Relaxed structures from a DFT study of interstitial B at the 30° Shockley partial in Si (Fd-3m)

They can include metastable forms and reference structures, such as a clean host or a free molecule. Learned potentials proposed many of the starting structures, and made any amorphous part.

The defect in the dipole's cell (BSi576, charge -1), relaxed in r2SCAN:
577
Lattice="20.5541 -18.8822 0.9265 19.5229 18.8822 -0.7957 0 0 15.3992" pbc="T T T"
Si 11.992 9.021 -0.319
Si 27.567 9.823 -0.267
Si 16.5 5.884 -0.156
Si 25.382 6.672 -0.175
Si 25.361 9.021 -0.184
Si 14.234 9.796 -0.205
Si 14.263 12.16 -0.184
Si 16.552 3.528 -0.087
Si 23.227 3.53 -0.071
Si 23.172 5.882 -0.127
Si 18.724 6.666 -0.127
Si 18.705 9.022 -0.145
Si 20.929 9.805 -0.138
Si 20.938 12.162 -0.111
Si 16.501 12.949 -0.121
Si 23.157 12.948 -0.135
Si 23.192 15.305 -0.07
Si 21.019 2.741 -0.047
Si 16.561 15.309 -0.05
Si 18.804 16.104 -0.021
Si 12.382 -0.413 0.145
Si 18.922 -0.398 0.082
Si 14.555 0.387 0.072
Si 21.127 0.387 0.061
Si 12.425 -2.78 0.269
Si 25.751 -2.747 0.26
Si 28.086 -6.666 0.406
Si 10.288 -6.034 0.436
Si 10.285 -3.725 0.438
Si 30.326 -3.453 0.449
Si 30.322 -5.843 0.507
Si 8.048 -6.727 0.554
Si 5.876 -2.773 0.669
Si 32.595 -2.712 0.808
Si 5.952 -0.392 0.841
Si 3.788 0.409 0.929
Si 39.567 -0.411 1.062
Si 37.383 0.396 1.121
Si 32.821 -0.359 1.213
Si 4.066 2.763 1.16
Si 6.335 3.527 1.243
Si 6.379 5.892 1.32
Si 33.112 3.618 1.426
Si 33.133 5.957 1.475
Si 8.628 6.644 1.518
Si 28.681 6.759 1.639
Si 28.678 9.087 1.649
Si 10.877 9.835 1.578
Si 9.183 -0.623 1.719
Si 10.951 2.691 1.68
Si 30.9 2.897 1.661
Si 13.136 5.873 1.679
Si 26.496 5.905 1.746
Si 15.36 9.017 1.731
Si 13.176 3.512 1.762
Si 26.537 3.55 1.8
Si 19.841 5.881 1.808
Si 15.369 6.658 1.756
Si 22.058 6.665 1.799
Si 22.035 9.018 1.786
Si 17.59 9.804 1.778
Si 24.251 9.801 1.75
Si 17.61 12.163 1.805
Si 24.251 12.15 1.775
Si 19.838 12.949 1.824
Si 17.681 2.742 1.862
Si 24.34 2.749 1.86
Si 19.897 3.527 1.868
Si 19.891 15.306 1.895
Si 22.116 16.104 1.881
Si 15.603 -0.4 2.045
Si 22.258 -0.401 1.99
Si 28.825 -0.379 1.958
Si 11.246 0.366 2.041
Si 17.809 0.391 2.006
Si 24.454 0.394 1.963
Si 17.976 -16.116 2.092
Si 20.198 -15.318 2.076
Si 20.18 -3.536 2.119
Si 15.731 -2.753 2.133
Si 22.396 -2.753 2.125
Si 20.244 -12.961 2.15
Si 15.823 -12.152 2.203
Si 22.473 -12.178 2.169
Si 15.824 -9.804 2.231
Si 22.49 -9.819 2.199
Si 18.041 -9.024 2.195
Si 24.722 -9.041 2.247
Si 18.018 -6.672 2.184
Si 24.71 -6.679 2.226
Si 13.573 -5.901 2.246
Si 20.235 -5.89 2.175
Si 13.531 -3.549 2.197
Si 26.9 -3.528 2.222
Si 30.889 0.626 2.227
Si 26.941 -5.891 2.303
Si 9.169 -2.883 2.329
Si 29.125 -2.707 2.304
Si 29.201 -9.856 2.402
Si 11.385 -9.053 2.352
Si 11.376 -6.717 2.374
Si 31.449 -6.666 2.461
Si 6.94 -5.954 2.499
Si 6.959 -3.616 2.546
Si 33.699 -5.91 2.647
Si 33.746 -3.543 2.712
Si 7.247 0.363 2.699
Si 36.014 -2.775 2.805
Si 2.735 -0.409 2.852
Si 0.554 0.399 2.898
Si 36.299 -0.421 3.024
Si 34.137 0.39 3.046
Si 7.478 2.703 3.152
Si 34.205 2.767 3.29
Si 32.026 6.725 3.42
Si 9.749 3.429 3.537
Si 9.753 5.82 3.477
Si 11.992 9.023 3.53
Si 29.792 3.725 3.555
Si 29.786 6.035 3.552
Si 11.989 6.643 3.577
Si 14.232 9.803 3.639
Si 27.571 9.832 3.597
Si 14.319 2.734 3.729
Si 27.653 2.774 3.72
Si 16.495 5.879 3.699
Si 23.176 5.885 3.726
Si 18.72 6.665 3.727
Si 25.385 6.68 3.678
Si 18.705 9.023 3.709
Si 25.363 9.03 3.668
Si 20.929 9.807 3.715
Si 14.256 12.17 3.655
Si 20.942 12.165 3.743
Si 16.496 12.948 3.73
Si 23.165 12.951 3.718
Si 21.023 2.743 3.804
Si 16.546 3.523 3.768
Si 23.229 3.532 3.782
Si 16.553 15.307 3.802
Si 23.212 15.309 3.782
Si 18.792 16.104 3.831
Si 18.953 -0.396 3.927
Si 25.528 -0.397 3.92
Si 21.154 0.39 3.911
Si 27.702 0.406 3.856
Si 21.286 -16.115 3.992
Si 16.889 -15.311 4.036
Si 23.525 -15.321 4.02
Si 19.06 -2.749 4.034
Si 14.444 0.385 3.953
Si 16.921 -12.955 4.108
Si 23.58 -12.962 4.096
Si 19.14 -12.17 4.084
Si 19.149 -9.814 4.116
Si 21.373 -9.033 4.121
Si 21.354 -6.676 4.108
Si 16.906 -5.89 4.11
Si 23.58 -5.898 4.136
Si 16.852 -3.539 4.058
Si 23.528 -3.541 4.07
Si 12.418 -2.773 4.127
Si 25.747 -2.745 4.111
Si 12.23 -0.428 4.051
Si 25.822 -12.189 4.163
Si 12.509 -9.826 4.244
Si 25.847 -9.821 4.185
Si 14.715 -9.024 4.165
Si 14.696 -6.676 4.159
Si 28.086 -9.042 4.3
Si 28.093 -6.662 4.252
Si 10.243 -5.907 4.296
Si 30.331 -5.844 4.348
Si 10.226 -3.548 4.303
Si 30.345 -3.456 4.283
Si 8.04 -6.709 4.414
Si 5.916 -2.795 4.517
Si 32.634 -2.743 4.631
Si 6.124 -0.432 4.643
Si 30.944 0.615 4.695
Si 3.914 0.389 4.754
Si 33.005 -0.407 4.917
Si 39.523 -0.411 4.934
Si 37.346 0.396 4.989
Si 4.084 2.753 5.003
Si 6.347 3.516 5.079
Si 33.138 3.621 5.235
Si 6.386 5.885 5.162
Si 33.142 5.957 5.316
Si 30.941 2.866 5.373
Si 8.632 6.642 5.364
Si 10.875 9.836 5.427
Si 10.923 2.678 5.546
Si 13.126 5.865 5.532
Si 28.691 6.735 5.509
Si 28.685 9.069 5.508
Si 13.16 3.499 5.617
Si 26.542 3.549 5.645
Si 26.498 5.902 5.597
Si 15.36 6.658 5.606
Si 15.353 9.022 5.579
Si 22.035 9.017 5.637
Si 17.586 9.806 5.63
Si 24.25 9.798 5.605
Si 24.247 12.146 5.632
Si 29.001 -0.352 5.702
Si 17.685 2.743 5.711
Si 24.345 2.746 5.713
Si 19.9 3.527 5.719
Si 19.843 5.881 5.658
Si 22.059 6.664 5.65
Si 17.604 12.167 5.658
Si 19.835 12.954 5.675
Si 19.886 15.313 5.745
Si 22.115 16.108 5.726
Si 17.828 0.391 5.832
Si 24.453 0.392 5.842
Si 17.966 -16.115 5.942
Si 20.19 -15.316 5.929
Si 15.633 -0.402 5.852
Si 22.255 -0.401 5.862
Si 20.241 -12.959 6.001
Si 15.829 -12.15 6.046
Si 22.47 -12.173 6.021
Si 22.491 -9.813 6.05
Si 18.042 -9.023 6.045
Si 18.018 -6.671 6.037
Si 20.236 -5.89 6.027
Si 13.537 -3.555 6.045
Si 20.18 -3.536 5.971
Si 15.735 -2.754 5.975
Si 22.396 -2.753 5.977
Si 11.094 0.347 5.992
Si 15.826 -9.802 6.08
Si 24.725 -9.034 6.098
Si 24.719 -6.671 6.075
Si 13.578 -5.906 6.088
Si 26.953 -5.879 6.148
Si 26.922 -3.511 6.065
Si 29.159 -2.688 6.132
Si 11.386 -9.061 6.173
Si 11.379 -6.725 6.174
Si 29.202 -9.858 6.25
Si 31.445 -6.665 6.312
Si 9.143 -2.872 6.31
Si 6.934 -5.956 6.365
Si 6.942 -3.62 6.432
Si 33.696 -5.92 6.496
Si 33.744 -3.56 6.563
Si 36 -2.773 6.657
Si 2.752 -0.404 6.668
Si 0.549 0.396 6.738
Si 7.092 0.392 6.653
Si 34.055 0.428 6.842
Si 36.22 -0.412 6.884
Si 9.144 -0.62 6.965
Si 7.449 2.722 7.023
Si 34.178 2.783 7.131
Si 9.746 5.827 7.331
Si 32.03 6.726 7.262
Si 9.734 3.44 7.394
Si 29.851 3.567 7.368
Si 29.829 5.921 7.382
Si 11.984 6.646 7.428
Si 11.99 9.025 7.38
Si 27.571 9.816 7.447
Si 16.498 5.886 7.546
Si 25.385 6.669 7.53
Si 25.363 9.018 7.519
Si 14.229 9.807 7.493
Si 14.252 12.174 7.51
Si 14.331 2.733 7.575
Si 27.668 2.768 7.559
Si 16.55 3.53 7.615
Si 23.232 3.529 7.633
Si 23.174 5.881 7.576
Si 18.723 6.667 7.575
Si 18.703 9.024 7.559
Si 20.927 9.807 7.565
Si 20.935 12.164 7.593
Si 23.155 12.949 7.569
Si 16.491 12.959 7.583
Si 23.19 15.305 7.635
Si 25.65 -0.392 7.738
Si 27.868 0.423 7.653
Si 21.023 2.74 7.655
Si 16.541 15.321 7.659
Si 18.785 16.11 7.684
Si 21.285 -16.117 7.838
Si 12.381 -0.413 7.846
Si 18.921 -0.399 7.786
Si 14.553 0.387 7.773
Si 21.127 0.386 7.767
Si 16.873 -15.312 7.883
Si 23.527 -15.327 7.862
Si 23.581 -12.967 7.941
Si 19.137 -12.171 7.934
Si 16.845 -3.537 7.909
Si 23.54 -3.534 7.917
Si 19.054 -2.751 7.884
Si 16.916 -12.955 7.957
Si 25.824 -12.197 8.007
Si 19.15 -9.814 7.965
Si 25.847 -9.827 8.032
Si 14.71 -9.029 8.015
Si 21.375 -9.031 7.971
Si 14.686 -6.68 8.011
Si 21.361 -6.673 7.957
Si 16.898 -5.89 7.961
Si 23.587 -5.892 7.984
Si 12.425 -2.78 7.97
Si 25.766 -2.743 7.955
Si 12.495 -9.812 8.092
Si 28.085 -9.045 8.148
Si 28.089 -6.665 8.101
Si 10.288 -6.035 8.138
Si 10.285 -3.726 8.139
Si 30.332 -3.453 8.131
Si 30.324 -5.843 8.199
Si 8.05 -6.732 8.262
Si 5.874 -2.772 8.374
Si 32.613 -2.75 8.467
Si 5.949 -0.392 8.549
Si 3.783 0.408 8.641
Si 32.915 -0.408 8.669
Si 39.486 -0.401 8.791
Si 37.267 0.394 8.865
Si 4.063 2.763 8.863
Si 6.332 3.527 8.944
Si 6.377 5.891 9.02
Si 33.123 3.615 9.101
Si 33.139 5.952 9.162
Si 8.626 6.644 9.218
Si 30.925 2.862 9.312
Si 28.714 6.692 9.33
Si 28.695 9.038 9.344
Si 10.872 9.835 9.278
Si 9.186 -0.624 9.42
Si 10.951 2.692 9.38
Si 13.135 5.876 9.379
Si 26.51 5.89 9.443
Si 15.354 9.027 9.431
Si 13.175 3.514 9.462
Si 26.563 3.538 9.497
Si 19.842 5.88 9.508
Si 15.366 6.665 9.455
Si 22.059 6.663 9.5
Si 22.036 9.016 9.485
Si 17.586 9.809 9.479
Si 24.252 9.798 9.451
Si 24.252 12.147 9.475
Si 17.601 12.169 9.506
Si 19.831 12.954 9.525
Si 28.905 -0.376 9.648
Si 24.493 0.389 9.648
Si 31.035 0.556 9.646
Si 17.681 2.742 9.561
Si 24.361 2.742 9.557
Si 19.898 3.525 9.568
Si 19.879 15.312 9.597
Si 22.106 16.106 9.582
Si 15.601 -0.402 9.745
Si 22.284 -0.401 9.683
Si 11.247 0.366 9.742
Si 17.806 0.39 9.706
Si 17.952 -16.117 9.789
Si 20.182 -15.324 9.775
Si 20.184 -3.535 9.817
Si 15.73 -2.755 9.833
Si 22.402 -2.753 9.822
Si 20.236 -12.965 9.851
Si 15.827 -12.152 9.898
Si 22.468 -12.181 9.868
Si 15.826 -9.805 9.928
Si 22.488 -9.82 9.899
Si 18.042 -9.023 9.893
Si 24.721 -9.042 9.946
Si 18.02 -6.671 9.882
Si 24.713 -6.679 9.925
Si 13.573 -5.907 9.946
Si 20.238 -5.889 9.873
Si 13.531 -3.554 9.896
Si 26.912 -3.528 9.918
Si 11.389 -9.066 10.049
Si 26.945 -5.891 10
Si 9.17 -2.883 10.03
Si 29.139 -2.711 9.995
Si 29.198 -9.857 10.102
Si 11.377 -6.727 10.073
Si 31.44 -6.666 10.161
Si 6.941 -5.955 10.201
Si 6.96 -3.617 10.247
Si 33.686 -5.91 10.351
Si 33.725 -3.544 10.414
Si 7.254 0.364 10.397
Si 35.978 -2.758 10.517
Si 2.708 -0.407 10.555
Si 0.516 0.399 10.605
Si 33.841 0.47 10.697
Si 36.083 -0.39 10.783
Si 7.478 2.704 10.852
Si 34.189 2.806 10.997
Si 32.031 6.706 11.116
Si 9.75 3.43 11.237
Si 9.753 5.821 11.177
Si 11.99 9.025 11.23
Si 29.839 3.619 11.274
Si 29.81 5.953 11.257
Si 11.988 6.646 11.277
Si 14.228 9.811 11.343
Si 27.582 9.812 11.284
B 31.84 0.538 11.43
Si 14.319 2.733 11.428
Si 27.667 2.762 11.429
Si 16.494 5.881 11.396
Si 23.183 5.881 11.421
Si 18.719 6.664 11.424
Si 25.394 6.671 11.373
Si 18.704 9.022 11.406
Si 25.369 9.022 11.364
Si 20.928 9.807 11.412
Si 14.247 12.18 11.363
Si 20.942 12.164 11.438
Si 16.488 12.957 11.431
Si 23.165 12.95 11.414
Si 27.756 0.403 11.545
Si 21.03 2.741 11.5
Si 16.545 3.523 11.466
Si 23.239 3.527 11.476
Si 16.535 15.319 11.504
Si 23.212 15.308 11.477
Si 18.776 16.109 11.532
Si 18.959 -0.397 11.621
Si 25.568 -0.399 11.608
Si 21.164 0.388 11.6
Si 21.271 -16.116 11.692
Si 16.884 -15.296 11.735
Si 23.515 -15.324 11.72
Si 19.061 -2.751 11.731
Si 12.231 -0.43 11.75
Si 14.444 0.384 11.652
Si 23.574 -12.965 11.796
Si 16.919 -12.944 11.81
Si 19.139 -12.165 11.784
Si 19.15 -9.809 11.815
Si 21.374 -9.031 11.82
Si 21.356 -6.675 11.807
Si 16.906 -5.893 11.809
Si 23.582 -5.897 11.834
Si 16.853 -3.541 11.756
Si 23.532 -3.54 11.768
Si 12.419 -2.775 11.826
Si 25.754 -2.748 11.806
Si 25.817 -12.192 11.862
Si 12.509 -9.842 11.943
Si 25.842 -9.826 11.885
Si 14.714 -9.032 11.864
Si 14.695 -6.682 11.858
Si 28.081 -9.048 12.001
Si 28.085 -6.67 11.955
Si 10.245 -5.913 11.993
Si 10.227 -3.553 12.002
Si 30.309 -3.473 11.99
Si 8.046 -6.724 12.107
Si 30.321 -5.856 12.055
Si 5.916 -2.793 12.213
Si 6.128 -0.431 12.334
Si 32.599 -2.821 12.37
Si 3.919 0.39 12.44
Si 39.46 -0.403 12.633
Si 37.257 0.401 12.699
Si 4.083 2.754 12.7
Si 32.9 -0.536 12.838
Si 6.346 3.517 12.777
Si 6.386 5.885 12.861
Si 33.143 3.633 12.963
Si 33.14 5.967 13.029
Si 8.632 6.642 13.064
Si 10.874 9.834 13.131
Si 30.931 0.619 13.195
Si 10.924 2.677 13.245
Si 30.945 2.921 13.217
Si 13.126 5.865 13.231
Si 28.7 6.715 13.197
Si 28.689 9.054 13.198
Si 13.16 3.498 13.316
Si 26.545 3.545 13.346
Si 26.502 5.897 13.297
Si 15.36 6.657 13.304
Si 22.061 6.662 13.344
Si 15.354 9.02 13.277
Si 22.036 9.015 13.332
Si 17.586 9.804 13.326
Si 24.252 9.796 13.298
Si 24.249 12.145 13.327
Si 17.606 12.165 13.35
Si 17.686 2.742 13.406
Si 24.347 2.744 13.411
Si 19.902 3.526 13.413
Si 19.844 5.88 13.354
Si 19.837 12.952 13.369
Si 19.889 15.31 13.435
Si 22.118 16.107 13.419
Si 15.634 -0.402 13.55
Si 28.875 -0.402 13.481
Si 17.831 0.391 13.526
Si 24.458 0.391 13.525
Si 17.946 -16.114 13.644
Si 20.177 -15.32 13.631
Si 22.258 -0.401 13.551
Si 20.234 -12.962 13.702
Si 22.464 -12.177 13.721
Si 22.486 -9.818 13.75
Si 18.043 -9.021 13.746
Si 18.019 -6.67 13.737
Si 20.236 -5.89 13.726
Si 13.537 -3.557 13.744
Si 20.181 -3.536 13.669
Si 15.735 -2.756 13.674
Si 22.397 -2.754 13.674
Si 11.095 0.347 13.691
Si 15.829 -12.146 13.752
Si 15.826 -9.799 13.782
Si 24.719 -9.04 13.798
Si 24.71 -6.679 13.776
Si 13.578 -5.909 13.787
Si 26.902 -3.529 13.77
Si 11.388 -9.068 13.871
Si 11.38 -6.731 13.872
Si 26.942 -5.893 13.852
Si 29.133 -2.721 13.854
Si 29.2 -9.858 13.951
Si 31.442 -6.667 14.019
Si 9.144 -2.872 14.007
Si 6.935 -5.959 14.054
Si 6.943 -3.622 14.124
Si 33.694 -5.924 14.22
Si 33.74 -3.562 14.309
Si 2.765 -0.404 14.346
Si 7.094 0.393 14.347
Si 35.994 -2.766 14.371
Si 0.568 0.399 14.402
Si 36.183 -0.402 14.637
Si 9.144 -0.62 14.662
Si 33.996 0.448 14.712
Si 7.45 2.722 14.721
Si 34.175 2.806 14.862
Si 9.747 5.826 15.03
Si 32.023 6.734 14.976
Si 9.735 3.439 15.093
Si 29.812 3.644 15.146
Si 29.804 5.979 15.122
Si 11.985 6.644 15.128
Si 14.332 2.733 15.273
Si 27.65 2.773 15.275
Si 27.78 0.416 15.391
Si 21.287 -16.116 15.533
Si 25.588 -0.396 15.457
Si 16.878 -15.31 15.597
Si 23.529 -15.326 15.559
Si 23.582 -12.966 15.639
Si 19.136 -12.171 15.637
Si 16.846 -3.535 15.609
Si 23.529 -3.539 15.619
Si 19.054 -2.75 15.583
Si 16.914 -12.953 15.664
Si 25.825 -12.197 15.707
Si 19.148 -9.814 15.666
Si 25.846 -9.828 15.733
Si 14.71 -9.025 15.717
Si 21.372 -9.033 15.672
Si 14.686 -6.677 15.712
Si 21.356 -6.676 15.657
Si 16.898 -5.888 15.661
Si 23.581 -5.896 15.685
Si 12.494 -9.805 15.797
Si 28.085 -9.045 15.85
